Relaxed point defects in NdLuO3 (Pnma)

Each is one defect in a periodic cell, named by the atoms that it adds and removes. Nearby atoms may have rearranged, and its site needn't be the most stable one. Unless it was free, the lattice is the bulk crystal's, which may come from another functional.

Lu in place of one Nd atom (Lu17Nd15O48), loosely relaxed in r2SCAN:
80
Lattice="0 0 11.4451 -5.9821 -8.3172 5.7226 5.9821 -8.3172 5.7226" pbc="T T T"
Nd -0.357 -1.977 2.965
O 1.231 -3.397 4.017
O -1.798 -3.671 4.588
O -0.343 -6.225 4.998
Lu 0.061 -4.15 5.689
Lu -0.046 -8.31 5.766
Nd 3.332 -6.377 5.784
Nd -2.646 -6.149 5.813
O 0.373 -2.068 6.451
O 1.834 -7.842 6.833
O 1.873 -4.801 6.804
O -4.245 -7.554 6.869
O -1.228 -7.56 7.448
O 4.888 -7.951 7.606
O -1.073 -4.529 7.56
O 3.329 -10.472 7.839
O -2.641 -10.331 7.846
Lu -2.986 -8.268 8.53
Nd 0.361 -6.124 8.478
Lu -3.021 -12.428 8.629
Lu 2.948 -8.383 8.644
Nd -0.321 -10.567 8.657
Nd -0.296 -2.261 8.657
O 2.637 -6.321 9.342
O -3.487 -6.159 9.294
O 1.097 -12.144 9.602
O -4.932 -8.651 9.579
O 1.171 -3.791 9.642
O 1.178 -9.088 9.72
O -1.8 -3.505 10.335
O -1.791 -11.86 10.385
O 4.164 -8.982 10.37
O -1.93 -8.721 10.4
O -0.353 -14.585 10.699
O -0.367 -6.269 10.68
Nd 2.657 -10.519 11.379
Nd -3.298 -10.332 11.385
Lu 0.023 -8.352 11.409
Lu -0.002 -12.547 11.518
Lu 5.941 -8.311 11.478
Nd -2.68 -6.361 11.497
Lu -0.038 -4.199 11.468
Nd 3.334 -6.167 11.556
O 0.325 -10.429 12.182
O 0.343 -2.109 12.188
O 2.031 -12.755 12.372
O -4.128 -7.87 12.533
O 1.795 -7.674 12.543
O 1.863 -4.626 12.527
O -1.21 -4.934 13.144
O 4.773 -7.562 13.156
O -1.018 -13.32 13.301
O -1.113 -7.965 13.279
O -2.626 -10.499 13.592
O 3.376 -10.323 13.593
Nd 0.327 -6.386 14.219
Lu 0.292 -14.887 14.3
Lu -2.873 -12.589 14.27
Lu 2.933 -12.437 14.341
Lu 3.029 -8.274 14.267
Lu -2.952 -4.221 14.252
Nd -0.327 -10.261 14.398
Lu -3.032 -8.376 14.358
O -3.329 -6.313 15.047
O 2.632 -6.171 15.038
O 1.103 -8.678 15.353
O 1.24 -11.665 15.465
O -4.795 -9.066 15.461
O -1.851 -12.027 16.107
O -1.833 -8.97 16.1
O 4.06 -8.685 16.165
O -0.357 -14.563 16.352
Lu 0.056 -12.489 17.098
Nd -3.333 -10.525 17.059
Nd 2.653 -10.304 17.069
Lu -5.948 -8.34 17.168
O 0.352 -10.397 17.9
O 1.815 -13.152 18.243
O -1.116 -12.88 18.958
Nd 0.34 -14.431 19.942

Lu in place of one Nd atom (Lu17Nd15O48, charge +2), loosely relaxed in r2SCAN:
80
Lattice="0 0 11.4451 -5.9821 -8.3172 5.7226 5.9821 -8.3172 5.7226" pbc="T T T"
Nd -0.312 -2.215 3.024
O 1.113 -3.8 3.919
O -1.847 -3.57 4.655
O -0.344 -6.265 4.994
Nd 3.211 -6.234 5.595
Lu -0.026 -4.179 5.773
Nd -2.672 -6.255 5.866
O 0.377 -2.117 6.485
O 1.881 -7.825 6.776
O 1.793 -4.787 6.838
O -4.278 -7.593 7.019
O -1.157 -7.852 7.504
O 4.766 -6.926 7.516
O -1.243 -4.86 7.452
O -2.623 -10.412 7.835
O 3.397 -10.284 7.891
Nd 0.268 -6.304 8.512
Lu 2.971 -12.449 8.615
Nd -0.318 -10.321 8.619
Lu -3.008 -8.353 8.633
Lu 2.967 -8.217 8.632
Lu 2.885 -4.193 8.62
Lu -2.935 -4.109 8.581
Nd -0.313 -1.938 8.668
O -3.301 -6.245 9.391
O 2.535 -6.209 9.411
O 1.163 -8.816 9.634
O 1.135 -11.854 9.689
O 1.159 -3.486 9.664
O -4.732 -9.085 9.751
O -1.767 -8.988 10.322
O 4.212 -8.879 10.283
O -1.833 -3.448 10.326
O -1.934 -12.103 10.454
O -0.343 -14.529 10.6
O -0.381 -6.208 10.735
Nd 2.649 -10.324 11.341
Lu 0.036 -12.521 11.379
Nd -3.304 -10.449 11.353
Lu -5.941 -8.334 11.399
Lu -0.025 -4.097 11.418
Lu 0.041 -16.508 11.463
Lu -0.011 -8.326 11.464
Nd -2.648 -6.224 11.618
Nd 3.353 -6.233 11.568
O 0.303 -10.443 12.207
O 0.298 -1.98 12.217
O 1.92 -7.878 12.422
O 1.869 -4.617 12.433
O 1.793 -13.079 12.576
O -4.141 -7.752 12.568
O -1.255 -13.698 13.182
O -1.156 -7.712 13.22
O -1.164 -4.618 13.221
O 4.905 -7.883 13.251
O -2.585 -10.463 13.567
O 3.369 -10.408 13.551
Nd 0.289 -6.142 14.237
Lu -2.958 -8.317 14.321
Lu 2.977 -8.344 14.267
Lu 0.639 -14.345 14.351
Nd -0.333 -10.375 14.452
O 2.607 -6.258 14.824
O -3.294 -6.213 15.041
O 0.967 -12.216 15.137
O 1.192 -8.934 15.404
O -4.805 -8.785 15.484
O -1.832 -11.94 16.031
O -1.831 -8.925 16.086
O 4.091 -8.657 16.197
O -0.273 -14.594 16.342
Lu 0.013 -12.503 17.131
Nd -3.336 -10.452 17.062
Lu -0.002 -8.328 17.15
Nd 2.719 -10.255 17.17
O 0.38 -10.428 17.835
O 1.84 -13.009 18.259
O -1.169 -13.113 18.862
Nd 0.368 -14.595 19.862
Lu -2.972 -12.47 19.97

Lu in place of one Nd atom (Lu17Nd15O48, charge -2), loosely relaxed in r2SCAN:
80
Lattice="0 0 11.4451 -5.9821 -8.3172 5.7226 5.9821 -8.3172 5.7226" pbc="T T T"
Nd -0.369 -2.152 2.956
O 1.236 -3.568 4.003
O -1.818 -3.696 4.609
O -0.327 -6.258 4.972
Nd 3.178 -6.368 5.687
Lu 0.016 -4.165 5.747
Lu 0.005 -0.094 5.703
Nd -2.658 -6.114 5.854
O 0.418 -2.13 6.481
O 1.782 -7.889 6.871
O -4.249 -7.511 6.873
O 1.659 -4.94 6.919
O -1.221 -7.666 7.48
O 4.764 -7.645 7.493
O -1.188 -4.695 7.51
O -2.669 -10.328 7.713
O 3.323 -10.438 7.843
Lu -3.035 -8.342 8.531
Nd 0.36 -6.198 8.478
Lu 3.003 -8.347 8.632
Nd -0.271 -10.422 8.659
Nd -0.319 -2.131 8.702
O 2.673 -6.291 9.346
O -3.485 -6.186 9.3
O -5.029 -8.685 9.446
O 1.179 -3.677 9.622
O 1.163 -11.942 9.682
O 1.16 -8.92 9.731
O -1.638 -11.681 10.051
O 4.185 -9.069 10.322
O -1.769 -3.453 10.276
O -1.986 -8.74 10.434
O -0.411 -14.524 10.678
O -0.416 -6.218 10.707
Nd 2.562 -10.56 11.315
Lu -0.043 -4.158 11.407
Lu 0.003 -16.568 11.475
Nd -3.142 -10.607 11.486
Lu -0.026 -8.312 11.454
Nd -2.717 -6.394 11.494
Lu -0.186 -12.52 11.578
Nd 3.369 -6.15 11.555
O 0.232 -10.365 12.201
O 0.299 -2.043 12.165
O 1.996 -12.735 12.346
O 1.873 -4.57 12.434
O 1.749 -7.622 12.541
O -4.198 -7.809 12.596
O 4.791 -7.71 13.131
O -1.219 -7.705 13.207
O -1.103 -4.66 13.252
O 3.34 -10.356 13.532
O -0.498 -12.896 13.799
O -2.637 -10.45 13.754
Lu -2.754 -12.649 14.127
Lu 2.975 -8.31 14.218
Nd 0.337 -6.244 14.199
Lu 0.33 -14.834 14.338
Lu 2.926 -12.435 14.313
Lu -3.012 -4.207 14.28
Lu -2.993 -8.328 14.354
Nd -0.311 -10.46 14.464
O 2.648 -6.165 14.893
O -3.353 -6.263 15.083
O -4.828 -8.922 15.443
O 1.152 -8.777 15.387
O 1.372 -11.661 15.606
O -1.85 -12.076 16.126
O -1.815 -8.992 16.07
O 4.128 -8.738 16.054
O -0.317 -14.628 16.399
Nd -3.377 -10.549 16.919
Nd 2.659 -10.269 17.047
Lu 0.066 -12.517 17.113
Lu -0.07 -8.338 17.18
O 0.336 -10.429 17.878
O 1.806 -13.192 18.29
O -1.142 -13.051 18.874
Nd 0.312 -14.551 19.918
Lu -2.964 -12.385 19.959

Lu in place of one Nd atom (Lu17Nd15O48, charge -4), loosely relaxed in r2SCAN:
80
Lattice="0 0 11.4451 -5.9821 -8.3172 5.7226 5.9821 -8.3172 5.7226" pbc="T T T"
Lu 2.899 -4.079 2.922
Nd -0.424 -1.995 2.921
O 0.742 -3.882 3.396
O -1.707 -3.484 4.518
O -0.228 -6.262 4.947
Lu 0.198 -4.141 5.598
Nd 3.099 -6.011 5.694
Lu 0.066 -0.114 5.783
Nd -2.528 -6.232 5.858
O 0.53 -2.128 6.468
O 1.827 -7.772 6.827
O -4.214 -7.605 6.892
O 1.549 -4.933 7.165
O -1.207 -4.762 7.422
O -1.162 -7.768 7.492
O 4.944 -7.865 7.691
O -2.722 -10.377 7.77
O 3.293 -10.374 7.862
Nd 0.259 -6.24 8.478
Lu 2.99 -12.476 8.616
Lu -2.973 -8.373 8.567
Lu 2.984 -8.261 8.611
Nd -0.305 -10.384 8.713
Lu 2.982 -4.249 8.657
Nd -0.367 -2.099 8.697
O -3.396 -6.249 9.302
O 2.667 -6.265 9.447
O -4.886 -8.751 9.599
O 1.209 -11.855 9.684
O 1.189 -8.878 9.724
O 1.183 -3.527 9.71
O -1.52 -11.771 10.038
O -1.76 -3.542 10.199
O -1.8 -8.883 10.31
O 4.171 -8.872 10.401
O -0.439 -14.525 10.693
O -0.383 -6.229 10.724
Nd 2.638 -10.472 11.294
Lu -0.02 -4.145 11.423
Lu -0.053 -16.529 11.476
Lu 0.069 -12.568 11.542
Lu -0.008 -8.3 11.46
Nd -2.895 -10.6 11.613
Nd -2.691 -6.25 11.579
Nd 3.395 -6.257 11.659
O 2.198 -12.714 12.125
O 0.286 -2.041 12.13
O 0.263 -10.382 12.181
O 1.854 -4.705 12.421
O -1.881 -12.526 12.543
O 1.787 -7.728 12.554
O -4.195 -7.695 12.652
O -1.356 -4.79 13.012
O 4.832 -7.809 13.224
O -1.258 -7.671 13.155
O 3.317 -10.389 13.53
O -2.639 -10.364 13.971
Nd 0.333 -6.135 14.125
Lu 2.841 -12.492 14.213
Lu 2.951 -8.35 14.295
Nd -0.267 -10.621 14.406
Lu -2.968 -8.269 14.388
Lu 0.424 -14.952 14.451
O 2.637 -6.245 14.857
O -3.339 -6.194 15.115
O 1.156 -8.941 15.396
O -4.871 -8.83 15.431
O 1.417 -11.719 15.705
O 4.178 -8.898 16.019
O -1.785 -11.935 16.116
O -1.967 -8.679 16.287
O -0.259 -14.624 16.463
Nd -3.381 -10.409 16.978
Nd 2.704 -10.366 17.05
Lu 0.032 -12.5 17.18
Lu 0.014 -8.358 17.157
O 0.331 -10.409 17.913
O 1.753 -13.127 18.369
O -1.215 -13.125 18.88
Nd 0.319 -14.55 19.924

Lu in place of one Nd atom (Lu17Nd15O48, charge -3, atomic moments summing to 0.6 μB), relaxed in r2SCAN:
80
Lattice="0 0 11.4451 -5.9821 -8.3172 5.7226 5.9821 -8.3172 5.7226" pbc="T T T"
Nd -0.366 -2.018 2.949
O 1.193 -3.494 3.952
O -1.804 -3.675 4.569
O -0.325 -6.232 4.995
Nd 3.174 -6.424 5.662
Lu 0.032 -4.126 5.698
Lu 0.03 -0.071 5.744
Lu -0.08 -8.329 5.763
Nd -2.651 -6.109 5.867
O 0.413 -2.111 6.489
O 1.782 -7.879 6.89
O -4.26 -7.503 6.886
O 1.717 -4.843 6.856
O -1.234 -7.568 7.471
O -1.175 -4.584 7.512
O 4.848 -7.878 7.576
O -2.667 -10.305 7.683
O 3.325 -10.462 7.863
Lu -3.027 -12.354 8.505
Lu -3.001 -8.335 8.536
Nd 0.386 -6.077 8.457
Nd -0.296 -10.524 8.667
Lu 2.977 -8.348 8.656
Nd -0.332 -2.2 8.679
O -3.489 -6.159 9.312
O 2.664 -6.311 9.356
O -5.001 -8.623 9.482
O 1.126 -12.06 9.634
O 1.098 -3.771 9.599
O 1.194 -9.046 9.739
O -1.686 -11.766 10.081
O -1.803 -3.48 10.294
O 4.186 -9.032 10.361
O -1.936 -8.774 10.396
O -0.415 -14.564 10.704
O -0.408 -6.247 10.667
Nd 2.568 -10.575 11.311
Lu -0.002 -8.319 11.4
Lu -0.064 -4.189 11.426
Lu 0.008 -16.597 11.459
Nd -2.693 -6.373 11.52
Lu -0.203 -12.544 11.632
Nd -3.098 -10.604 11.557
Nd 3.385 -6.12 11.551
O 0.263 -10.366 12.162
O 0.29 -2.084 12.156
O 2.022 -12.728 12.332
O 1.872 -4.547 12.396
O 1.764 -7.63 12.515
O -4.191 -7.762 12.623
O 4.792 -7.643 13.145
O -1.199 -7.853 13.211
O -1.205 -4.876 13.152
O 3.328 -10.331 13.528
O -0.366 -12.855 13.882
O -2.721 -10.455 13.909
Lu -2.648 -12.696 14.077
Lu 2.99 -8.288 14.216
Nd 0.318 -6.35 14.221
Lu 0.329 -14.869 14.34
Lu 2.874 -12.416 14.321
Lu -2.986 -4.22 14.266
Nd -0.338 -10.397 14.397
Lu -3.03 -8.329 14.38
O 2.635 -6.127 14.823
O -3.351 -6.269 15.099
O 1.084 -8.658 15.331
O -4.84 -8.985 15.453
O 1.374 -11.539 15.607
O -1.865 -12.129 16.148
O -1.845 -8.943 16.12
O 4.104 -8.743 16.068
O -0.308 -14.617 16.411
Nd -3.386 -10.597 16.861
Lu 0.077 -12.498 17.063
Nd 2.67 -10.268 17.082
O 0.343 -10.403 17.888
O 1.813 -13.155 18.259
O -1.116 -12.949 18.884
Nd 0.306 -14.456 19.947

Lu in place of one Nd atom (Lu17Nd15O48, charge -1, atomic moments summing to 0.6 μB), loosely relaxed in r2SCAN:
80
Lattice="0 0 11.4451 -5.9821 -8.3172 5.7226 5.9821 -8.3172 5.7226" pbc="T T T"
Nd -0.355 -2.032 2.971
O 1.213 -3.458 4.014
O -1.833 -3.742 4.593
O -0.326 -6.25 4.979
Nd 3.181 -6.405 5.665
Lu 0.033 -4.15 5.716
Nd -2.652 -6.095 5.816
O 0.363 -2.096 6.462
O 1.811 -7.919 6.839
O -4.259 -7.493 6.879
O 1.723 -4.896 6.872
O -1.24 -7.579 7.416
O -1.146 -4.602 7.531
O 4.874 -7.81 7.61
O 3.327 -10.468 7.848
O -2.657 -10.307 7.778
Lu -3.003 -8.274 8.502
Nd 0.352 -6.152 8.454
Lu -3.012 -12.372 8.587
Lu 2.983 -8.36 8.641
Nd -0.319 -10.518 8.686
Nd -0.309 -2.185 8.683
O 2.65 -6.312 9.344
O -3.491 -6.152 9.307
O -4.891 -8.744 9.601
O 1.187 -3.724 9.616
O 1.097 -12.095 9.658
O 1.187 -9.039 9.719
O -1.767 -11.72 10.269
O 4.192 -9.059 10.333
O -1.771 -3.438 10.287
O -1.911 -8.694 10.361
O -0.412 -14.544 10.736
O -0.38 -6.229 10.674
Nd 2.599 -10.569 11.322
Nd -3.31 -10.285 11.366
Lu 0.027 -8.32 11.414
Lu -0.053 -4.173 11.424
Lu 0.011 -16.602 11.48
Lu 5.928 -8.339 11.461
Nd -2.674 -6.398 11.508
Lu -0.141 -12.536 11.587
Nd 3.344 -6.093 11.553
O 0.294 -10.384 12.165
O 0.304 -2.063 12.18
O 2.004 -12.735 12.359
O -4.086 -7.98 12.474
O 1.772 -7.61 12.523
O 1.867 -4.527 12.47
O -1.199 -4.846 13.149
O -1.172 -7.846 13.211
O 4.797 -7.599 13.164
O 3.352 -10.328 13.535
O -2.617 -10.515 13.578
O -0.562 -12.877 13.754
Lu -2.802 -12.647 14.17
Lu 2.993 -8.289 14.208
Nd 0.308 -6.333 14.199
Lu -2.992 -4.224 14.242
Lu 0.326 -14.786 14.33
Lu 2.928 -12.416 14.331
Lu -3.007 -8.388 14.342
Nd -0.301 -10.403 14.399
O 2.623 -6.141 14.891
O -3.346 -6.321 15.041
O 1.128 -8.713 15.35
O -4.809 -8.99 15.457
O 1.34 -11.629 15.588
O -1.799 -9.062 16.032
O 4.091 -8.686 16.095
O -1.907 -12.132 16.163
O -0.337 -14.597 16.384
Nd -3.374 -10.566 16.991
Lu 0.063 -12.493 17.122
Nd 2.654 -10.252 17.065
Lu -0.079 -8.347 17.177
O 0.337 -10.417 17.912
O 1.78 -13.233 18.28
O -1.117 -12.911 18.961
Nd 0.302 -14.446 19.991

Lu in place of one O atom (Lu17Nd16O47, charge -3), relaxed in r2SCAN:
80
Lattice="0 0 11.4451 -5.9821 -8.3172 5.7226 5.9821 -8.3172 5.7226" pbc="T T T"
Nd -0.353 -2.055 2.921
O 1.208 -3.488 3.969
O -1.81 -3.541 4.654
O -0.337 -6.174 5.023
Lu 0.027 -4.127 5.681
Lu -0.014 -0.039 5.737
Lu 0.005 -8.292 5.841
Nd -2.652 -6.333 5.778
Nd 3.322 -6.184 5.841
O 0.369 -2.056 6.465
O -4.124 -7.847 6.767
O 1.98 -4.542 6.783
O 1.735 -7.531 6.955
O 4.755 -7.884 7.382
O -1.194 -7.558 7.538
O -0.934 -4.515 7.569
O -2.649 -10.414 7.803
O 3.35 -10.423 7.845
Lu 2.96 -8.367 8.542
Nd 0.547 -6.057 8.485
Lu 3.009 -12.448 8.594
Lu -2.955 -8.374 8.581
Nd -0.354 -10.536 8.699
Lu -2.772 -4.455 8.692
Nd -0.323 -2.269 8.694
O 2.816 -6.257 9.278
O -3.31 -6.389 9.401
O -4.913 -8.784 9.605
O 1.237 -11.894 9.716
O 1.173 -8.918 9.664
O 1.189 -3.75 9.653
O -1.825 -9.105 10.29
O 4.119 -8.86 10.35
O -1.868 -12.071 10.379
O -1.762 -3.731 10.441
O -0.34 -14.669 10.563
O -0.314 -6.259 10.65
Lu 0.021 -12.655 11.314
Lu -0.075 -8.322 11.311
Nd -3.29 -10.568 11.443
Nd 2.589 -10.379 11.365
Lu -0.006 -0.04 11.373
Nd 3.303 -6.287 11.516
Lu 0.088 -4.218 11.491
Nd -2.689 -6.112 11.617
O 0.277 -10.494 12.01
O 0.432 -2.139 12.193
O 1.841 -13.109 12.616
O 1.687 -7.963 12.632
O -4.253 -7.634 12.558
O 1.696 -5.002 12.714
O -1.126 -13.26 13.034
O -1.374 -7.571 13.042
O 4.738 -7.714 13.151
O -1.142 -4.707 13.257
O 3.168 -10.564 13.652
O -2.753 -10.329 13.662
Lu 0.707 -11.673 14.047
Nd -0.452 -9.516 14.2
Nd 0.341 -6.311 14.229
Nd 0.308 -14.764 14.345
Lu 3.037 -8.369 14.332
Lu -3.135 -8.256 14.297
Lu 2.973 -4.186 14.267
Lu -2.58 -12.403 14.444
O 2.713 -6.247 15.025
O -3.411 -6.199 15.057
O -4.8 -9.045 15.406
O 1.414 -8.665 15.709
O 4.315 -9.124 15.92
O -1.949 -8.578 16.188
O -0.366 -14.574 16.61
O -2.288 -12.337 16.647
Lu -0.092 -12.365 16.987
Nd 2.625 -10.443 16.974
Nd -3.306 -10.317 17.023
O 0.368 -10.316 18.012
O 1.775 -12.982 18.324
O -1.039 -12.814 19.093
Nd 0.313 -14.48 19.746

Lu in place of one O atom (Lu17Nd16O47, charge -1), loosely relaxed in r2SCAN:
80
Lattice="0 0 11.4451 -5.9821 -8.3172 5.7226 5.9821 -8.3172 5.7226" pbc="T T T"
Nd -0.278 -2.109 3.06
O 1.218 -3.612 4.013
O -1.858 -3.842 4.67
O -0.354 -6.379 4.947
Lu 0.046 -4.288 5.704
Lu -5.929 -8.271 5.809
Nd 3.339 -6.384 5.845
Nd -2.625 -6.194 5.805
O 0.183 -2.142 6.295
O 1.863 -7.929 6.831
O -4.185 -7.544 6.916
O 1.705 -5.013 6.875
O -1.143 -7.905 7.443
O 4.792 -7.685 7.53
O -1.091 -4.864 7.474
O -2.689 -10.36 7.851
O 3.431 -10.47 7.972
Nd 0.351 -6.483 8.442
Lu -2.959 -12.43 8.615
Nd -0.345 -10.412 8.648
Lu 3.026 -8.361 8.641
Lu -2.99 -8.305 8.578
Lu 2.817 -4.33 8.589
Nd -0.078 -2.165 8.616
Lu -2.717 -4.32 8.739
O 2.602 -6.349 9.393
O -3.308 -6.246 9.396
O 1.15 -11.992 9.629
O -4.771 -8.916 9.706
O 1.125 -8.879 9.654
O 1.137 -3.701 9.791
O -1.763 -11.76 10.31
O 4.208 -9.01 10.336
O -1.642 -3.393 10.329
O -1.878 -8.762 10.426
O -0.285 -14.503 10.739
O -0.368 -6.267 10.707
Nd 2.779 -10.55 11.344
Nd -3.393 -10.333 11.339
Lu -0.024 -12.437 11.441
Lu 0.05 -8.348 11.472
Lu -0.041 -4.226 11.502
Nd -2.649 -6.412 11.628
Nd 3.394 -6.067 11.558
O 0.512 -10.4 12.146
O 0.309 -2.066 12.286
O 1.933 -12.821 12.641
O -4.204 -7.846 12.56
O 1.829 -7.674 12.623
O 1.846 -4.633 12.568
O -1.36 -13.04 13.095
O 4.859 -7.504 13.088
O -1.189 -4.925 13.218
O -1.226 -7.906 13.254
O 3.453 -10.321 13.608
O -3.491 -10.491 13.652
Nd 0.349 -14.398 14.141
Nd -1.15 -10.558 14.155
Nd 0.397 -6.389 14.211
Lu 1.298 -10.487 14.264
Lu 3.237 -8.156 14.296
Lu -2.978 -4.22 14.259
Lu -3.126 -8.336 14.394
O 2.746 -6.154 15.034
O -3.388 -6.274 15.066
O 1.454 -8.673 15.447
O -4.856 -8.956 15.541
O -1.994 -12.136 16.128
O -1.992 -8.951 16.143
O 4.18 -8.628 16.177
O -0.317 -14.516 16.344
Lu 0.083 -12.326 16.979
Lu -0.04 -8.554 17.018
Lu -0.015 -16.575 17.11
Nd -3.416 -10.545 17.095
Nd 2.851 -10.229 17.186
O 0.511 -10.442 18.003
O 1.806 -13.156 18.263
O -1.121 -12.859 18.878
Nd 0.333 -14.357 19.892

Lu in place of one O atom (Lu17Nd16O47, charge +1, atomic moments summing to 1.5 μB), loosely relaxed in r2SCAN:
80
Lattice="0 0 11.4451 -5.9821 -8.3172 5.7226 5.9821 -8.3172 5.7226" pbc="T T T"
Nd -0.318 -2.166 3.021
O 1.104 -3.763 3.912
O -1.835 -3.701 4.63
O -0.365 -6.361 4.939
Lu 0.005 -4.253 5.728
Nd -2.674 -6.244 5.809
Nd 3.399 -6.223 5.795
O 0.269 -2.158 6.393
O 1.899 -7.849 6.742
O 1.776 -4.873 6.849
O -4.135 -7.69 6.916
O -1.144 -5.049 7.363
O 4.785 -7.591 7.464
O -1.047 -8.027 7.558
O -2.663 -10.438 7.891
O 3.341 -10.396 7.969
Nd 0.459 -6.478 8.4
Lu -2.971 -12.478 8.591
Lu 2.937 -12.479 8.585
Nd -0.329 -10.336 8.626
Lu -3 -8.406 8.645
Lu 3.08 -8.276 8.561
Lu 2.892 -4.207 8.595
Nd -0.279 -1.973 8.658
Lu -2.347 -4.868 9.036
O 2.635 -6.254 9.367
O -3.481 -6.516 9.613
O 1.176 -8.779 9.687
O 1.159 -3.523 9.711
O 1.196 -11.795 9.75
O -4.752 -9.087 9.768
O 4.255 -8.93 10.243
O -1.626 -3.248 10.218
O -1.848 -12 10.402
O -1.794 -8.997 10.414
O -0.682 -6.073 10.468
O -0.23 -14.479 10.764
Nd 2.735 -10.365 11.129
Nd -3.393 -10.476 11.321
Lu 5.972 -8.308 11.41
Lu -0.031 -4.136 11.407
Lu 0.023 -16.577 11.519
Lu 0.006 -12.426 11.468
Lu -0.005 -8.345 11.494
Nd 3.367 -6.102 11.568
Nd -2.742 -6.389 11.824
O 0.262 -2.043 12.244
O 0.481 -10.359 12.309
O 1.822 -4.587 12.506
O 1.702 -7.506 12.587
O -4.313 -7.798 12.698
O 1.872 -12.984 12.818
O 4.755 -7.624 13.115
O -1.257 -4.751 13.134
O -1.222 -12.909 13.207
O -1.238 -7.766 13.242
O 3.463 -10.162 13.352
O -3.008 -10.405 13.566
Lu 1.74 -11.145 14.072
Nd 0.354 -14.448 14.212
Nd 0.314 -6.138 14.187
Lu 2.998 -8.184 14.261
Lu -3.101 -8.315 14.417
Nd -0.865 -10.282 14.457
O -3.365 -6.227 15.054
O 2.608 -6.208 15.056
O 1.279 -9.223 15.321
O -4.837 -8.88 15.52
O -1.908 -11.93 16.109
O 4.16 -8.637 16.063
O -1.912 -8.874 16.185
O -0.357 -14.545 16.408
Lu 0.068 -12.44 17.112
Nd -3.419 -10.464 17.134
Lu 0.038 -8.419 17.101
Nd 2.818 -10.235 17.152
O 0.454 -10.436 17.915
O 1.708 -13.177 18.393
O -1.173 -12.993 18.887
Nd 0.277 -14.52 19.907

Lu in place of one O atom (Lu17Nd16O47, charge +3), relaxed in r2SCAN:
80
Lattice="0 0 11.4451 -5.9821 -8.3172 5.7226 5.9821 -8.3172 5.7226" pbc="T T T"
Nd -0.309 -2.194 2.991
O 1.047 -3.831 3.875
O -1.867 -3.764 4.654
O -0.391 -6.372 4.942
Nd 3.36 -6.273 5.736
Lu 0.019 -4.257 5.74
Nd -2.692 -6.161 5.805
O 0.303 -2.176 6.392
O 1.893 -7.909 6.719
O -4.127 -7.669 6.898
O 1.786 -4.916 6.868
O 4.769 -7.521 7.443
O -1.125 -5.074 7.393
O -1.039 -8.063 7.524
O -2.643 -10.448 7.904
O 3.309 -10.388 7.977
Nd 0.459 -6.515 8.383
Lu -2.982 -12.47 8.617
Nd -0.306 -10.298 8.592
Lu -2.999 -8.403 8.633
Lu 3.104 -8.251 8.557
Lu 2.861 -4.232 8.604
Nd -0.266 -1.914 8.623
Lu -2.35 -4.874 9.033
O 2.62 -6.253 9.382
O -3.501 -6.51 9.6
O -4.743 -9.113 9.736
O 1.188 -8.774 9.705
O 1.176 -3.439 9.708
O 1.185 -11.777 9.782
O -1.728 -3.199 10.15
O 4.301 -8.966 10.191
O -0.779 -5.953 10.328
O -1.76 -8.975 10.401
O -1.921 -12.018 10.487
O -0.236 -14.431 10.826
Nd 2.763 -10.364 11.037
Nd -3.379 -10.387 11.379
Lu -5.976 -8.308 11.381
Lu -0.069 -4.087 11.364
Lu 0.025 -16.555 11.524
Lu -0.061 -12.39 11.467
Lu 0.01 -8.385 11.541
Nd 3.347 -6.089 11.579
Nd -2.725 -6.413 11.803
O 0.236 -2.012 12.193
O 0.493 -10.352 12.399
O 1.805 -4.534 12.48
O -4.212 -7.936 12.608
O 1.701 -7.489 12.584
O 1.967 -12.942 12.909
O 4.794 -7.704 13.133
O -1.27 -4.704 13.096
O -1.238 -7.708 13.209
O 3.502 -10.203 13.31
O -1.058 -12.702 13.414
O -2.875 -10.397 13.643
Lu 1.791 -11.065 13.939
Nd 0.371 -14.45 14.221
Lu 3.001 -8.169 14.242
Nd 0.294 -6.089 14.183
Lu -3.059 -8.299 14.41
Nd -0.841 -10.504 14.626
O -3.347 -6.226 15.038
O 2.592 -6.218 15.021
O 1.254 -9.279 15.26
O -4.923 -8.682 15.406
O -1.875 -9.017 16.103
O 4.098 -8.566 16.099
O -1.912 -12.004 16.166
O -0.366 -14.566 16.409
Lu 0.012 -8.399 17.08
Lu 0.054 -12.528 17.224
Nd -3.422 -10.498 17.175
Nd 2.778 -10.199 17.162
O 0.42 -10.463 17.842
O 1.7 -13.24 18.404
O -1.177 -13.051 18.944
Nd 0.289 -14.608 19.982
Lu 2.925 -12.487 20.012
